Relaxed structures from a DFT study of Ru on Al's site in In3AlAs4 (P-43m)

They can include metastable forms and reference structures, such as a clean host or a free molecule. Learned potentials proposed many of the starting structures, and made any amorphous part.

A periodic cell (Al5As24In18Ru, net moment 1 μB), relaxed in HSE06:
48
Lattice="-5.9727 -5.9727 5.9727 -5.9727 5.9727 5.9727 -5.9727 0 -11.9455" pbc="T T T"
As -7.414 1.427 -7.412
In -8.982 -3.031 -5.996
Al -5.981 -0.008 -5.975
In -8.96 3.005 -5.994
As -10.598 -4.646 -4.646
As -7.434 -1.451 -4.566
As -10.521 1.452 -4.557
As -4.534 1.418 -4.534
In -11.952 -3.038 -3.033
In -5.993 -2.993 -3.004
In -8.974 -0.004 -3.005
In -2.986 -0.02 -2.965
In -11.955 3.03 -3.023
In -5.969 2.98 -2.987
As -10.526 -1.461 -1.466
As -16.446 -1.347 -1.453
As -13.37 1.44 -1.47
As -4.574 -1.438 -1.436
As -7.412 1.417 -1.44
As -10.517 4.544 -1.437
In -8.969 -2.995 -0.01
Al -11.948 -0.005 -0.031
Al -5.991 -0.009 0.015
In -8.967 2.974 -0.01
As -13.362 -1.439 1.418
As -1.492 -1.341 1.44
As -10.523 1.418 1.422
As -7.418 4.545 1.42
As -7.412 -1.464 1.45
As -4.571 1.439 1.451
In -14.951 -0.022 2.945
In -5.985 -3.039 3.017
In -8.963 -0.003 2.987
In -3.056 0 3.035
In -5.98 3.029 3.003
As -10.507 -1.445 4.548
As -13.405 1.418 4.514
As -7.415 1.453 4.54
As -7.348 -4.643 4.634
As -4.581 -1.455 4.565
In -8.961 -3.027 5.975
Al -11.958 -0.003 5.958
Al -5.984 0.011 5.966
In -8.974 3.007 5.975
Ru -5.985 5.855 5.963
As -7.386 -1.457 7.365
As -10.521 1.428 7.397
In -8.911 -0.004 8.894

A periodic cell (Al5As24In18Ru, charge -1, net moment 2 μB), relaxed in HSE06:
48
Lattice="-5.9727 -5.9727 5.9727 -5.9727 5.9727 5.9727 -5.9727 0 -11.9455" pbc="T T T"
As -7.442 1.443 -7.409
In -8.988 -3.056 -5.951
Al -6.003 0.007 -5.997
In -8.981 3.05 -6.007
As -7.429 -1.439 -4.563
As -4.573 1.448 -4.578
As -10.524 1.472 -4.556
As -10.514 -4.659 -4.53
In -11.917 -3.046 -3.011
In -5.982 -2.972 -2.991
In -14.877 -0.032 -3.03
In -8.977 0.013 -3.013
In -3.025 0.016 -3.035
In -11.973 3.045 -3.011
As -10.525 -1.428 -1.45
As -13.362 1.439 -1.454
As -4.55 -1.418 -1.443
As -7.406 1.427 -1.445
As -10.51 4.548 -1.422
In -8.962 -2.961 -0.002
Al -11.946 0.009 -0.003
Al -5.975 0.005 0.004
In -8.959 2.981 -0.003
As -13.37 -1.419 1.44
As -1.439 -1.313 1.44
As -10.511 1.43 1.444
As -4.558 1.437 1.449
As -7.408 4.548 1.421
As -7.396 -1.433 1.45
In -11.937 -2.971 2.988
In -6 -3.049 3.01
In -14.894 0.016 3.031
In -8.942 0.014 3.01
In -3.045 -0.029 3.028
In -5.943 3.044 3.005
As -7.412 -4.658 4.532
As -4.577 -1.476 4.575
As -10.494 -1.434 4.561
As -13.349 1.45 4.576
As -7.394 1.472 4.553
In -8.935 -3.053 5.944
Al -11.92 0.01 5.995
Al -5.975 0.004 5.974
In -8.935 3.052 6
Ru -5.975 5.97 5.972
As -7.372 -1.477 7.37
As -10.475 1.446 7.406
As -10.508 -1.317 10.506

A periodic cell (Al5As24In18Ru, charge +3, net moment 2 μB), relaxed in HSE06:
48
Lattice="-5.9727 -5.9727 5.9727 -5.9727 5.9727 5.9727 -5.9727 0 -11.9455" pbc="T T T"
As -7.319 -1.343 -10.586
In -8.978 0.057 -8.931
As -10.505 -1.44 -7.405
As -7.399 1.444 -7.394
In -8.926 -2.969 -6.006
Al -5.982 0.002 -5.944
In -8.948 2.97 -5.919
As -10.588 -4.593 -4.616
As -7.405 -1.442 -4.528
As -10.516 1.416 -4.548
As -4.542 1.441 -4.535
In -11.985 -2.969 -2.976
In -8.943 -0.004 -2.977
In -3.024 -0.031 -3
In -11.868 2.963 -2.959
In -5.982 2.981 -2.99
As -10.494 -1.449 -1.448
As -4.552 -1.413 -1.406
As -13.376 1.435 -1.438
As -7.402 1.435 -1.431
As -10.517 4.577 -1.423
In -8.961 -3.005 -0.003
Al -11.916 -0.002 -0.024
Al -6.006 -0.003 0.021
In -8.956 2.971 -0.004
As -7.427 -1.452 1.444
As -13.363 -1.41 1.407
As -10.511 1.434 1.424
As -4.552 1.437 1.439
As -7.403 4.582 1.419
In -5.936 -2.967 2.972
In -14.9 -0.031 2.994
In -8.975 -0.005 2.974
In -11.934 2.979 2.981
In -6.05 2.969 2.955
As -10.514 -1.44 4.526
As -13.378 1.443 4.527
As -7.399 1.417 4.544
As -7.333 -4.597 4.621
Al -11.938 0.005 5.938
In -8.971 2.963 5.918
Ru -5.982 -5.962 5.981
In -8.995 -2.97 6.005
Al -5.969 -0.008 5.969
As -7.413 -1.433 7.4
As -10.525 1.44 7.399
In -8.937 0.058 8.921
As -10.615 -1.324 10.601

A periodic cell (Al5As24In18Ru, charge -3, net moment 2 μB), relaxed in HSE06:
48
Lattice="-5.9727 -5.9727 5.9727 -5.9727 5.9727 5.9727 -5.9727 0 -11.9455" pbc="T T T"
As -10.561 -1.458 -7.353
As -7.383 1.41 -7.449
In -8.944 2.998 -6.064
Al -5.959 0.02 -6
In -9.016 -3.036 -5.89
As -10.623 -4.672 -4.656
As -7.405 -1.394 -4.558
As -10.527 1.49 -4.554
As -4.534 1.454 -4.551
In -11.859 -3.036 -3.051
In -5.989 -2.941 -2.974
In -14.886 -0.069 -3.021
In -8.981 0.04 -3.011
In -12.035 3.015 -2.988
In -2.941 0.084 -2.945
As -16.442 -1.39 -1.462
As -10.506 4.546 -1.45
As -10.532 -1.39 -1.431
As -4.524 -1.418 -1.433
As -13.401 1.423 -1.408
As -7.397 1.454 -1.449
In -8.962 -2.928 0
Al -11.966 0.019 0.017
Al -5.957 0.017 -0.015
In -8.961 3.004 -0.002
As -13.397 -1.421 1.432
As -7.391 -1.392 1.434
As -4.518 1.42 1.404
As -10.524 1.456 1.449
As -7.415 4.543 1.449
As -1.468 -1.382 1.453
In -14.978 0.084 2.942
In -6.055 -3.034 3.048
In -11.933 -2.942 2.974
In -3.034 -0.076 3.014
In -8.944 0.039 3.01
In -5.886 3.01 2.983
As -7.293 -4.671 4.65
As -10.519 -1.393 4.559
As -13.39 1.455 4.553
As -7.395 1.489 4.554
In -8.902 -3.035 5.883
Al -11.966 0.021 6
Al -5.976 0.011 5.973
Ru -5.969 5.772 5.964
In -8.971 3.004 6.062
As -7.359 -1.46 7.355
As -10.537 1.416 7.443

A periodic cell (Al5As24In18Ru, charge -2, net moment 3 μB), relaxed in HSE06:
48
Lattice="-5.9727 -5.9727 5.9727 -5.9727 5.9727 5.9727 -5.9727 0 -11.9455" pbc="T T T"
As -7.39 1.416 -7.44
Al -5.962 0.009 -6.004
In -8.967 2.98 -6.043
In -8.982 -2.993 -5.927
As -10.539 -4.562 -4.565
As -4.544 1.441 -4.559
As -7.388 -1.406 -4.549
As -10.52 1.45 -4.546
In -11.897 -2.991 -3.009
In -5.974 -2.964 -2.974
In -14.946 -0.063 -2.967
In -8.969 0.014 -3
In -2.965 0.052 -2.976
In -12.014 2.981 -2.992
As -10.514 4.533 -1.453
As -10.524 -1.398 -1.415
As -4.516 -1.433 -1.433
As -13.402 1.417 -1.408
As -7.4 1.442 -1.443
In -8.96 -2.959 -0.002
Al -11.97 0.009 0.024
Al -5.951 0.009 -0.023
Ru -0.004 -0.003 0.001
In -8.961 2.997 -0.004
As -13.404 -1.436 1.432
As -7.396 -1.399 1.414
As -10.519 1.442 1.442
As -4.517 1.417 1.407
As -7.407 4.529 1.449
In -11.945 -2.965 2.972
In -6.019 -2.99 3.005
In -2.975 -0.064 2.964
In -8.951 0.014 2.997
In -14.953 0.052 2.971
In -5.904 2.983 2.99
As -10.532 -1.405 4.547
As -7.4 1.45 4.543
As -7.379 -4.562 4.56
As -4.553 -1.434 4.552
As -13.376 1.442 4.557
As -4.567 4.556 4.566
In -8.936 -2.993 5.921
Al -11.961 0.008 6.002
Al -5.976 -0.002 5.974
In -8.955 2.979 6.038
As -7.395 -1.436 7.394
As -10.53 1.416 7.436
As -7.384 4.55 7.381

A periodic cell (Al5As24In18Ru, charge -1), relaxed in HSE06:
48
Lattice="-5.9727 -5.9727 5.9727 -5.9727 5.9727 5.9727 -5.9727 0 -11.9455" pbc="T T T"
As -7.413 1.445 -7.4
As -10.585 -1.467 -7.329
In -9.01 -3.073 -5.96
Al -5.977 0.013 -5.967
In -8.953 3.057 -6.018
As -10.649 -4.712 -4.693
As -7.445 -1.439 -4.574
As -10.519 1.508 -4.554
As -4.52 1.435 -4.52
In -11.915 -3.072 -3.059
In -5.996 -2.963 -2.996
In -8.978 0.026 -3.014
In -11.984 3.084 -3.017
In -2.951 0.024 -2.933
As -10.526 -1.447 -1.474
As -16.361 -1.282 -1.528
As -13.357 1.456 -1.469
As -4.568 -1.413 -1.433
As -7.404 1.435 -1.439
As -10.505 4.565 -1.426
In -8.962 -2.964 -0.002
Al -11.939 0.013 -0.027
Al -5.984 0.009 0.028
In -8.959 2.993 -0.001
As -13.354 -1.413 1.432
As -10.514 1.436 1.438
As -7.415 4.567 1.427
As -7.397 -1.452 1.475
As -1.552 -1.27 1.52
As -4.564 1.453 1.463
In -14.971 0.022 2.931
In -11.923 -2.963 2.994
In -8.943 0.025 3.012
In -5.937 3.079 3.01
In -6.001 -3.071 3.057
In -3.113 0.001 3.11
As -13.403 1.435 4.517
As -10.478 -1.436 4.574
As -7.402 1.508 4.553
As -7.271 -4.712 4.691
In -8.911 -3.072 5.952
Al -11.945 0.017 5.966
Al -5.975 0.047 5.973
In -8.962 3.062 6.018
Ru -5.969 5.682 5.966
As -7.335 -1.47 7.328
As -10.506 1.448 7.4
In -8.833 0.002 8.83

A periodic cell (Al5As24In18Ru, charge +2, net moment 1 μB), relaxed in DD-RSH-CAM:
48
Lattice="-5.9727 -5.9727 5.9727 -5.9727 5.9727 5.9727 -5.9727 0 -11.9455" pbc="T T T"
As -7.411 1.429 -7.408
In -8.945 -2.996 -6.015
Al -5.991 -0.009 -5.964
In -8.963 2.979 -5.945
As -10.606 -4.616 -4.622
As -10.516 1.406 -4.559
As -7.42 -1.451 -4.55
As -4.548 1.422 -4.546
In -11.979 -2.99 -2.993
In -8.949 -0.013 -2.983
In -3.023 -0.048 -3.002
In -11.893 2.977 -2.998
In -5.982 2.972 -2.994
As -10.513 -1.454 -1.453
As -13.373 1.425 -1.456
As -4.576 -1.429 -1.419
As -7.405 1.424 -1.431
As -10.528 4.558 -1.43
In -8.967 -3.008 -0.012
Al -11.933 -0.008 -0.03
Al -6.003 -0.005 0.015
Ru -0.021 -0.005 0.002
In -8.968 2.975 -0.012
As -7.421 -1.456 1.434
As -13.359 -1.431 1.402
As -10.528 1.424 1.412
As -4.569 1.431 1.444
As -7.411 4.559 1.411
In -5.956 -2.989 2.973
In -14.916 -0.05 2.979
In -8.986 -0.015 2.962
In -3.006 0.023 2.989
In -11.952 2.972 2.974
In -6.044 2.986 2.983
As -10.516 -1.451 4.531
As -4.546 -1.449 4.537
As -13.389 1.421 4.522
As -7.42 1.406 4.539
As -7.33 -4.615 4.604
As -4.652 4.604 4.614
Al -11.948 -0.01 5.944
In -8.978 2.972 5.925
In -8.991 -2.998 5.998
Al -5.983 -0.01 5.963
As -7.331 4.586 7.331
As -7.419 -1.444 7.394
As -10.531 1.423 7.396
In -8.958 0.022 8.938

A periodic cell (Al5As24In18Ru, charge +1), relaxed in DD-RSH-CAM:
48
Lattice="-5.9727 -5.9727 5.9727 -5.9727 5.9727 5.9727 -5.9727 0 -11.9455" pbc="T T T"
As -7.414 1.438 -7.402
In -8.966 -2.994 -6.006
Al -5.988 -0.009 -5.968
In -8.98 2.987 -5.955
As -10.585 -4.614 -4.613
As -7.423 -1.451 -4.55
As -10.519 1.411 -4.547
As -4.541 1.417 -4.542
In -11.973 -2.996 -3.002
In -8.956 -0.014 -2.985
In -3 -0.038 -2.992
In -11.917 2.985 -3.001
In -5.978 2.969 -2.991
As -13.385 1.432 -1.453
As -10.517 -1.455 -1.45
As -4.567 -1.439 -1.433
As -7.405 1.416 -1.432
As -10.526 4.547 -1.429
In -8.967 -3.008 -0.012
Al -11.951 -0.013 -0.026
Al -5.986 -0.011 0.01
Ru -0.018 -0.012 0.001
In -8.968 2.97 -0.012
As -7.419 -1.456 1.429
As -13.368 -1.441 1.417
As -1.396 -1.387 1.375
As -10.529 1.417 1.412
As -4.555 1.434 1.44
As -7.412 4.544 1.41
In -5.966 -2.994 2.982
In -14.935 -0.038 2.969
In -8.977 -0.013 2.964
In -2.993 0.017 2.989
In -11.955 2.97 2.971
In -6.018 2.99 2.986
As -10.511 -1.45 4.53
As -4.55 -1.437 4.533
As -13.394 1.416 4.519
As -7.417 1.411 4.53
As -7.353 -4.614 4.594
As -4.611 4.599 4.595
Al -11.95 -0.013 5.947
In -8.96 2.982 5.938
In -8.969 -2.997 5.986
Al -5.985 -0.005 5.967
As -7.42 -1.434 7.401
As -10.53 1.435 7.387
In -8.976 0.02 8.942

A periodic cell (Al5As24In18Ru, net moment 1 μB), relaxed in DD-RSH-CAM:
48
Lattice="-5.9727 -5.9727 5.9727 -5.9727 5.9727 5.9727 -5.9727 0 -11.9455" pbc="T T T"
As -7.41 1.423 -7.408
In -8.982 -3.033 -5.996
Al -5.981 -0.009 -5.974
In -8.96 3.006 -5.997
As -10.598 -4.647 -4.648
As -7.432 -1.449 -4.57
As -10.524 1.453 -4.56
As -4.537 1.415 -4.536
In -11.952 -3.04 -3.034
In -5.993 -2.993 -3.005
In -8.974 -0.003 -3.006
In -2.985 -0.019 -2.965
In -11.959 3.034 -3.025
In -5.969 2.98 -2.987
As -10.53 -1.459 -1.464
As -16.442 -1.342 -1.454
As -13.365 1.437 -1.469
As -4.577 -1.436 -1.434
As -7.409 1.413 -1.437
As -10.52 4.546 -1.435
In -8.969 -2.995 -0.01
Al -11.948 -0.006 -0.031
Al -5.991 -0.01 0.015
In -8.967 2.974 -0.01
As -7.409 -1.463 1.449
As -13.36 -1.436 1.415
As -1.496 -1.335 1.441
As -10.525 1.414 1.419
As -4.575 1.436 1.449
As -7.415 4.547 1.419
In -14.952 -0.021 2.945
In -5.985 -3.042 3.018
In -8.962 -0.003 2.988
In -3.059 0 3.039
In -5.976 3.032 3.005
As -13.402 1.415 4.516
As -7.412 1.453 4.542
As -7.349 -4.644 4.637
As -4.587 -1.454 4.57
As -10.509 -1.443 4.552
In -8.962 -3.028 5.976
Al -11.959 -0.003 5.958
Al -5.984 0.014 5.966
In -8.973 3.008 5.978
Ru -5.985 5.855 5.963
As -7.381 -1.455 7.36
As -10.524 1.424 7.394
In -8.907 -0.004 8.89

A periodic cell (Al5As24In18Ru, charge -1, net moment 2 μB), relaxed in DD-RSH-CAM:
48
Lattice="-5.9727 -5.9727 5.9727 -5.9727 5.9727 5.9727 -5.9727 0 -11.9455" pbc="T T T"
As -7.44 1.441 -7.406
Al -6.004 0.006 -5.999
In -8.981 3.051 -6.009
In -8.988 -3.058 -5.948
As -7.426 -1.436 -4.567
As -4.58 1.447 -4.584
As -10.527 1.472 -4.559
As -10.507 -4.662 -4.522
In -11.914 -3.047 -3.01
In -5.982 -2.972 -2.992
In -14.87 -0.032 -3.036
In -8.978 0.013 -3.015
In -3.03 0.016 -3.041
In -11.975 3.047 -3.011
As -13.359 1.436 -1.452
As -10.529 -1.424 -1.447
As -4.552 -1.417 -1.441
As -7.404 1.423 -1.443
As -10.512 4.55 -1.42
In -8.962 -2.961 -0.002
Al -11.947 0.01 -0.002
Al -5.974 0.005 0.003
Ru -0.003 -0.003 0
In -8.959 2.979 -0.003
As -13.367 -1.418 1.438
As -7.393 -1.43 1.447
As -1.447 -1.309 1.448
As -10.513 1.426 1.441
As -4.562 1.434 1.446
As -7.406 4.549 1.418
In -6.003 -3.05 3.009
In -11.937 -2.971 2.989
In -14.888 0.016 3.037
In -8.941 0.013 3.011
In -3.052 -0.029 3.034
In -5.939 3.046 3.005
As -7.419 -4.661 4.525
As -4.583 -1.477 4.581
As -10.497 -1.431 4.565
As -13.343 1.449 4.582
As -7.39 1.472 4.555
In -8.936 -3.054 5.942
Al -11.918 0.01 5.997
Al -5.975 0.006 5.973
In -8.934 3.054 6.003
As -7.366 -1.478 7.364
As -10.477 1.444 7.404
As -10.502 -1.313 10.499

A periodic cell (Al5As24In18Ru, charge +3, net moment 2 μB), relaxed in DD-RSH-CAM:
48
Lattice="-5.9727 -5.9727 5.9727 -5.9727 5.9727 5.9727 -5.9727 0 -11.9455" pbc="T T T"
As -7.314 -1.341 -10.589
In -8.976 0.054 -8.933
As -10.506 -1.437 -7.403
As -7.396 1.441 -7.392
In -8.928 -2.97 -6.006
Al -5.984 0.002 -5.942
In -8.951 2.973 -5.924
As -10.591 -4.598 -4.62
As -10.519 1.415 -4.552
As -7.403 -1.439 -4.529
As -4.544 1.438 -4.537
In -11.985 -2.97 -2.978
In -8.945 -0.003 -2.978
In -3.022 -0.031 -2.998
In -11.87 2.964 -2.961
In -5.984 2.981 -2.991
As -10.497 -1.448 -1.446
As -4.555 -1.409 -1.401
As -13.374 1.433 -1.437
As -7.398 1.431 -1.427
As -10.521 4.581 -1.419
In -8.961 -3.005 -0.003
Al -11.916 -0.001 -0.027
Al -6.006 -0.003 0.023
Ru -0.01 0.011 0.009
In -8.956 2.972 -0.004
As -7.424 -1.45 1.442
As -13.361 -1.406 1.402
As -10.515 1.432 1.421
As -4.553 1.435 1.437
As -7.399 4.586 1.417
In -5.937 -2.968 2.974
In -14.902 -0.031 2.992
In -8.974 -0.003 2.975
In -11.933 2.98 2.982
In -6.047 2.971 2.958
As -10.516 -1.438 4.527
As -13.376 1.44 4.529
As -7.396 1.416 4.548
As -7.33 -4.602 4.624
Al -11.937 0.005 5.937
In -8.969 2.965 5.922
In -8.992 -2.972 6.004
Al -5.97 -0.009 5.969
As -7.411 -1.43 7.397
As -10.528 1.436 7.397
In -8.939 0.054 8.924
As -10.62 -1.321 10.604

A periodic cell (Al5As24In18Ru, charge -3, net moment 2 μB), relaxed in DD-RSH-CAM:
48
Lattice="-5.9727 -5.9727 5.9727 -5.9727 5.9727 5.9727 -5.9727 0 -11.9455" pbc="T T T"
As -7.379 1.408 -7.45
As -10.563 -1.456 -7.351
In -8.942 2.995 -6.065
Al -5.957 0.02 -6.003
In -9.016 -3.034 -5.885
As -10.624 -4.668 -4.654
As -7.401 -1.389 -4.562
As -10.53 1.488 -4.557
As -4.538 1.451 -4.555
In -11.855 -3.032 -3.049
In -5.99 -2.941 -2.974
In -14.887 -0.07 -3.02
In -8.982 0.039 -3.011
In -12.035 3.012 -2.984
In -2.942 0.091 -2.945
As -16.443 -1.398 -1.463
As -10.536 -1.385 -1.426
As -4.525 -1.415 -1.432
As -13.401 1.421 -1.403
As -7.395 1.451 -1.448
As -10.506 4.548 -1.45
In -8.962 -2.927 0
Al -11.968 0.02 0.019
Al -5.956 0.017 -0.017
In -8.961 3.003 -0.002
As -13.397 -1.418 1.432
As -7.387 -1.388 1.429
As -4.517 1.418 1.4
As -10.527 1.453 1.448
As -7.415 4.545 1.449
As -1.467 -1.39 1.453
In -14.977 0.09 2.942
In -6.058 -3.031 3.046
In -11.932 -2.942 2.975
In -3.033 -0.078 3.013
In -8.942 0.038 3.011
In -5.886 3.007 2.98
As -7.291 -4.667 4.648
As -10.523 -1.388 4.563
As -13.386 1.452 4.556
As -7.392 1.487 4.557
In -8.902 -3.034 5.878
Al -11.967 0.021 6.003
Al -5.976 0.011 5.974
Ru -5.969 5.767 5.964
In -8.974 3.002 6.062
As -7.357 -1.459 7.353
As -10.54 1.413 7.444

A periodic cell (Al5As24In18Ru, charge -2, net moment 3 μB), relaxed in DD-RSH-CAM:
48
Lattice="-5.9727 -5.9727 5.9727 -5.9727 5.9727 5.9727 -5.9727 0 -11.9455" pbc="T T T"
As -7.386 1.413 -7.439
Al -5.96 0.008 -6.006
In -8.964 2.977 -6.045
In -8.979 -2.989 -5.925
As -10.532 -4.554 -4.557
As -7.383 -1.401 -4.551
As -4.549 1.439 -4.564
As -10.522 1.448 -4.548
In -11.894 -2.987 -3.005
In -5.974 -2.965 -2.975
In -14.942 -0.065 -2.97
In -8.969 0.013 -3
In -2.968 0.054 -2.98
In -12.016 2.978 -2.988
As -10.515 4.533 -1.452
As -10.527 -1.392 -1.409
As -4.516 -1.432 -1.432
As -13.401 1.412 -1.404
As -7.398 1.438 -1.441
In -8.96 -2.96 -0.002
Al -11.972 0.009 0.027
Al -5.95 0.009 -0.026
Ru -0.003 -0.003 0
In -8.961 2.995 -0.004
As -13.403 -1.435 1.431
As -7.394 -1.394 1.408
As -10.521 1.439 1.44
As -4.518 1.413 1.402
As -7.406 4.529 1.448
In -11.944 -2.966 2.973
In -6.022 -2.986 3.001
In -2.978 -0.066 2.967
In -8.95 0.013 2.998
In -14.949 0.055 2.974
In -5.902 2.979 2.987
As -10.538 -1.4 4.549
As -7.397 1.449 4.545
As -7.386 -4.554 4.553
As -4.557 -1.432 4.556
As -13.371 1.439 4.562
As -4.56 4.548 4.559
In -8.94 -2.99 5.919
Al -11.963 0.007 6.005
Al -5.976 0.001 5.974
In -8.958 2.976 6.04
As -7.391 -1.434 7.39
As -10.535 1.412 7.435
As -7.39 4.543 7.388

A periodic cell (Al5As24In18Ru, charge -1), relaxed in DD-RSH-CAM:
48
Lattice="-5.9727 -5.9727 5.9727 -5.9727 5.9727 5.9727 -5.9727 0 -11.9455" pbc="T T T"
As -7.409 1.444 -7.396
As -10.591 -1.467 -7.323
In -9.013 -3.077 -5.957
Al -5.977 0.012 -5.967
In -8.954 3.06 -6.021
As -10.657 -4.717 -4.699
As -7.443 -1.438 -4.579
As -10.522 1.509 -4.556
As -4.522 1.431 -4.522
In -11.913 -3.075 -3.061
In -5.996 -2.963 -2.997
In -8.978 0.025 -3.016
In -11.987 3.087 -3.018
In -2.947 0.029 -2.929
As -10.53 -1.446 -1.473
As -16.355 -1.276 -1.533
As -13.352 1.455 -1.466
As -4.569 -1.409 -1.432
As -7.402 1.431 -1.437
As -10.507 4.568 -1.425
In -8.962 -2.964 -0.002
Al -11.939 0.011 -0.028
Al -5.984 0.008 0.028
In -8.959 2.993 -0.001
As -13.352 -1.409 1.431
As -10.517 1.432 1.435
As -7.413 4.57 1.425
As -7.393 -1.451 1.473
As -1.558 -1.264 1.526
As -4.569 1.452 1.461
In -14.975 0.027 2.927
In -11.923 -2.963 2.995
In -8.943 0.025 3.014
In -5.934 3.082 3.012
In -6.003 -3.074 3.059
In -3.12 0.005 3.118
As -13.401 1.432 4.519
As -10.48 -1.435 4.579
As -7.399 1.509 4.556
As -7.264 -4.716 4.697
In -8.908 -3.076 5.95
Al -11.946 0.017 5.966
Al -5.975 0.05 5.973
In -8.961 3.065 6.021
Ru -5.97 5.667 5.966
As -7.329 -1.471 7.322
As -10.509 1.446 7.396
In -8.826 0.005 8.823
